Relaxed structures: P-1 Mg2V2O7(001) on Fm-3m PbSe(110)

4 cells of Mg2V2O7(001) on 4 of PbSe(110), with [010] along [1-1-1]; the film is strained by +3.7% and −1.5% in the plane and −0.9% along its normal. The learned potential PET-MAD placed the film on the substrate, for up to three pairs of terminations. DFT then relaxed up to 6 Å on each side of the interface, with the rest of the substrate held and the rest of the film rigid, and the same atoms of each slab alone.

The strained slab of P-1 Mg2V2O7(001) alone (32 Mg, 112 O and 32 V atoms), relaxed in r2SCAN+rVV10:
176
Lattice="8.6904 6.145 0 -8.6904 6.145 0 0 0 33.6" pbc="T T F"
O -3.47 2.535 7.215
O 0.876 5.608 7.215
O -5.642 7.144 7.215
O -1.297 10.216 7.215
O -0.724 1.964 7.479
O 3.621 5.036 7.479
O -2.897 6.572 7.479
O 1.448 9.645 7.479
Mg 1.245 1.721 7.831
Mg 5.59 4.794 7.831
Mg -0.928 6.33 7.831
Mg 3.417 9.403 7.831
V -2.255 1.88 8.164
V 2.09 4.953 8.164
V -4.428 6.489 8.164
V -0.083 9.562 8.164
O 1.745 3.368 8.763
O -4.773 4.904 8.763
O 6.09 6.44 8.763
O -0.428 7.976 8.763
O -1.036 4.954 9.171
O -7.554 6.49 9.171
O 3.309 8.026 9.171
O -3.209 9.562 9.171
O -2.321 2.652 9.794
O 2.025 5.724 9.794
O -4.493 7.261 9.794
O -0.148 10.333 9.794
V -1.58 4.142 10.477
V 2.766 7.215 10.477
V -3.752 8.751 10.477
V 0.593 11.823 10.477
Mg 1.765 3.875 10.957
Mg -4.753 5.411 10.957
Mg 6.11 6.947 10.957
Mg -0.408 8.483 10.957
O -0.563 0.535 11.259
O 3.782 3.607 11.259
O -2.736 5.144 11.259
O 1.609 8.216 11.259
O -0.203 3.737 11.402
O -6.721 5.273 11.402
O 4.142 6.809 11.402
O -2.376 8.346 11.402
O 1.68 2.142 12.248
O -4.838 3.678 12.248
O 6.025 5.214 12.248
O -0.493 6.75 12.248
O -2.327 2.333 12.408
O 2.018 5.406 12.408
O -4.5 6.942 12.408
O -0.154 10.014 12.408
Mg -0.299 2.057 12.663
Mg 4.046 5.13 12.663
Mg -2.472 6.666 12.663
Mg 1.873 9.739 12.663
V -3.509 3.265 13.229
V 0.837 6.338 13.229
V -5.681 7.874 13.229
V -1.336 10.947 13.229
O 3.689 3.25 13.956
O -2.829 4.786 13.956
O 8.034 6.322 13.956
O 1.516 7.859 13.956
O 0.342 5.452 14.517
O -6.176 6.988 14.517
O 4.687 8.524 14.517
O -1.831 10.06 14.517
O -0.187 2.562 14.647
O 4.158 5.634 14.647
O -2.36 7.17 14.647
O 1.985 10.243 14.647
V -0.532 1.086 15.498
V 3.814 4.158 15.498
V -2.704 5.694 15.498
V 1.641 8.767 15.498
Mg 0.302 4.062 15.92
Mg -6.216 5.599 15.92
Mg 4.647 7.135 15.92
Mg -1.871 8.671 15.92
O 2.29 4.149 16.168
O -4.228 5.685 16.168
O 6.635 7.221 16.168
O 0.117 8.758 16.168
O -1.632 4.589 16.428
O -8.149 6.125 16.428
O 2.714 7.661 16.428
O -3.804 9.197 16.428
O 0.004 2.359 17.17
O 4.349 5.431 17.17
O -2.168 6.968 17.17
O 2.177 10.04 17.17
O -3.918 2.794 17.428
O 0.427 5.867 17.428
O -6.09 7.403 17.428
O -1.745 10.476 17.428
Mg -1.927 2.885 17.675
Mg 2.418 5.957 17.675
Mg -4.1 7.493 17.675
Mg 0.246 10.566 17.675
V 1.077 1.252 18.1
V 5.422 4.325 18.1
V -1.095 5.861 18.1
V 3.25 8.934 18.1
O -1.445 4.387 18.95
O -7.963 5.923 18.95
O 2.9 7.46 18.95
O -3.618 8.996 18.95
O -1.969 1.5 19.082
O 2.376 4.572 19.082
O -4.142 6.108 19.082
O 0.204 9.181 19.082
O 1.211 2.161 19.639
O 5.556 5.234 19.639
O -0.961 6.77 19.639
O 3.384 9.843 19.639
V 1.877 3.686 20.369
V -4.64 5.222 20.369
V 6.223 6.758 20.369
V -0.295 8.294 20.369
Mg -1.332 4.891 20.936
Mg -7.849 6.427 20.936
Mg 3.014 7.963 20.936
Mg -3.504 9.499 20.936
O 0.669 4.594 21.187
O -5.849 6.131 21.187
O 5.014 7.667 21.187
O -1.504 9.203 21.187
O 3.2 3.276 21.352
O -3.318 4.812 21.352
O 7.545 6.348 21.352
O 1.027 7.884 21.352
O -1.44 3.201 22.193
O 2.906 6.273 22.193
O -3.612 7.809 22.193
O 0.733 10.882 22.193
O 1.1 1.802 22.336
O 5.445 4.875 22.336
O -1.073 6.411 22.336
O 3.272 9.484 22.336
Mg -3.405 3.066 22.648
Mg 0.94 6.138 22.648
Mg -5.577 7.674 22.648
Mg -1.232 10.747 22.648
V -0.061 2.8 23.116
V 4.284 5.872 23.116
V -2.234 7.409 23.116
V 2.112 10.481 23.116
O 0.685 4.286 23.803
O -5.833 5.823 23.803
O 5.03 7.359 23.803
O -1.488 8.895 23.803
O -0.607 1.977 24.413
O 3.738 5.049 24.413
O -2.78 6.586 24.413
O 1.565 9.658 24.413
O -3.389 3.567 24.835
O 0.956 6.64 24.835
O -5.562 8.176 24.835
O -1.217 11.248 24.835
V 0.611 5.056 25.436
V -5.907 6.592 25.436
V 4.956 8.129 25.436
V -1.562 9.665 25.436
Mg -0.716 0.61 25.759
Mg 3.63 3.682 25.759
Mg -2.888 5.218 25.759
Mg 1.457 8.291 25.759
O -0.92 4.972 26.118
O -7.438 6.508 26.118
O 3.425 8.045 26.118
O -3.092 9.581 26.118
O 1.829 4.405 26.381
O -4.689 5.941 26.381
O 6.175 7.478 26.381
O -0.343 9.014 26.381
